Relaxed crystal structures

Ca3YS4 (Pmmm), relaxed in r2SCAN:
{"group": "Pmmm", "cell": {"a": 3.971, "b": 5.625, "c": 7.996}, "sites": [["Ca", "1a", 0, 0, 0], ["Ca", "2t", 0.5, 0.5, 0.2484], ["Y", "1c", 0, 0, 0.5], ["S", "1e", 0, 0.5, 0], ["S", "1g", 0, 0.5, 0.5], ["S", "2s", 0.5, 0, 0.2557]]}

Ca3YbS4 (Pmmm), relaxed in r2SCAN:
{"group": "Pmmm", "cell": {"a": 3.999, "b": 5.656, "c": 8.01}, "sites": [["Ca", "1a", 0, 0, 0], ["Ca", "2t", 0.5, 0.5, 0.2501], ["Yb", "1c", 0, 0, 0.5], ["S", "1e", 0, 0.5, 0], ["S", "1g", 0, 0.5, 0.5], ["S", "2s", 0.5, 0, 0.2544]]}

Ca8As2S5 (Cmc21), relaxed in r2SCAN:
{"group": "Cmc2_1", "cell": {"a": 4.086, "b": 13.511, "c": 27.181}, "sites": [["Ca", "4a", 0, 0.0731, 0.25], ["Ca", "4a", 0, 0.8278, 0.1843], ["Ca", "4a", 0, 0.5582, 0.122], ["Ca", "4a", 0, 0.2801, 0.0631], ["Ca", "4a", 0, 0.0091, 0.9988], ["Ca", "4a", 0, 0.7389, 0.9367], ["Ca", "4a", 0, 0.4665, 0.8715], ["Ca", "4a", 0, 0.1892, 0.8144], ["As", "4a", 0, 0.4259, 0.2595], ["As", "4a", 0, 0.1855, 0.1623], ["S", "4a", 0, 0.9187, 0.0923], ["S", "4a", 0, 0.6455, 0.0278], ["S", "4a", 0, 0.3739, 0.9658], ["S", "4a", 0, 0.1002, 0.9041], ["S", "4a", 0, 0.8298, 0.8405]]}

Ca8As2S5 (Cmc21), relaxed in r2SCANh:
{"group": "Cmc2_1", "cell": {"a": 4.086, "b": 13.516, "c": 27.205}, "sites": [["Ca", "4a", 0, 0.0733, 0.25], ["Ca", "4a", 0, 0.8278, 0.1843], ["Ca", "4a", 0, 0.5579, 0.1219], ["Ca", "4a", 0, 0.2798, 0.0631], ["Ca", "4a", 0, 0.0088, 0.9987], ["Ca", "4a", 0, 0.7387, 0.9366], ["Ca", "4a", 0, 0.4663, 0.8715], ["Ca", "4a", 0, 0.1891, 0.8143], ["As", "4a", 0, 0.4259, 0.2595], ["As", "4a", 0, 0.1854, 0.1622], ["S", "4a", 0, 0.9184, 0.0923], ["S", "4a", 0, 0.6452, 0.0277], ["S", "4a", 0, 0.3736, 0.9658], ["S", "4a", 0, 0.1, 0.9041], ["S", "4a", 0, 0.8297, 0.8405]]}

BaCa4S5 (I4/mmm), relaxed in r2SCAN:
{"group": "I4/mmm", "cell": {"a": 4.175, "c": 29.189}, "sites": [["Ba", "2a", 0, 0, 0], ["Ca", "4e", 0, 0, 0.3949], ["Ca", "4e", 0, 0, 0.2022], ["S", "2b", 0, 0, 0.5], ["S", "4e", 0, 0, 0.1066], ["S", "4e", 0, 0, 0.2986]]}

Ca8As2S5 (P21/c), relaxed in r2SCAN:
{"group": "P2_1/c", "cell": {"a": 7.063, "b": 27.185, "c": 8.146, "beta": 106.7}, "sites": [["Ca", "2a", 0, 0, 0], ["Ca", "2c", 0, 0, 0.5], ["Ca", "4e", 0.541, 0.0638, 0.1349], ["Ca", "4e", 0.5424, 0.0624, 0.6358], ["Ca", "4e", 0.0921, 0.1249, 0.271], ["Ca", "4e", 0.0935, 0.1251, 0.7751], ["Ca", "4e", 0.6376, 0.1853, 0.411], ["Ca", "4e", 0.6415, 0.1849, 0.9093], ["Ca", "4e", 0.1471, 0.2528, 0.0361], ["As", "4e", 0.8492, 0.2513, 0.2119], ["As", "4e", 0.3547, 0.1629, 0.0889], ["S", "4e", 0.3567, 0.1579, 0.5888], ["S", "4e", 0.8215, 0.095, 0.4572], ["S", "4e", 0.8172, 0.0936, 0.9524], ["S", "4e", 0.2718, 0.0309, 0.3194], ["S", "4e", 0.272, 0.0305, 0.8165]]}

Ca8As2S5 (C2/m), relaxed in r2SCAN:
{"group": "C2/m", "cell": {"a": 13.522, "b": 4.086, "c": 27.272, "beta": 96.35}, "sites": [["Ca", "2a", 0, 0, 0], ["Ca", "2c", 0, 0, 0.5], ["Ca", "4i", 0.2883, 0, 0.0583], ["Ca", "4i", 0.5455, 0, 0.126], ["Ca", "4i", 0.2961, 0, 0.1896], ["Ca", "4i", 0.0301, 0, 0.246], ["Ca", "4i", 0.7735, 0, 0.312], ["Ca", "4i", 0.5168, 0, 0.3743], ["Ca", "4i", 0.2579, 0, 0.437], ["As", "4i", 0.9024, 0, 0.1379], ["As", "4i", 0.6394, 0, 0.0389], ["S", "4i", 0.6619, 0, 0.2173], ["S", "4i", 0.4043, 0, 0.281], ["S", "4i", 0.1446, 0, 0.3422], ["S", "4i", 0.8871, 0, 0.4058], ["S", "4i", 0.6292, 0, 0.4686]]}

Ca8As2S5 (C2/m), no spin, relaxed in r2SCAN:
{"group": "C2/m", "cell": {"a": 13.522, "b": 4.084, "c": 27.273, "beta": 93.69}, "sites": [["Ca", "2a", 0, 0, 0], ["Ca", "2c", 0, 0, 0.5], ["Ca", "4i", 0.2853, 0, 0.0593], ["Ca", "4i", 0.556, 0, 0.1231], ["Ca", "4i", 0.3209, 0, 0.1889], ["Ca", "4i", 0.0608, 0, 0.2521], ["Ca", "4i", 0.7903, 0, 0.3105], ["Ca", "4i", 0.5278, 0, 0.3751], ["Ca", "4i", 0.2644, 0, 0.4374], ["As", "4i", 0.9083, 0, 0.1107], ["S", "4i", 0.6394, 0, 0.0322], ["As", "4i", 0.6815, 0, 0.2096], ["S", "4i", 0.4248, 0, 0.2797], ["S", "4i", 0.1603, 0, 0.3446], ["S", "4i", 0.8958, 0, 0.4054], ["S", "4i", 0.6318, 0, 0.4688]]}
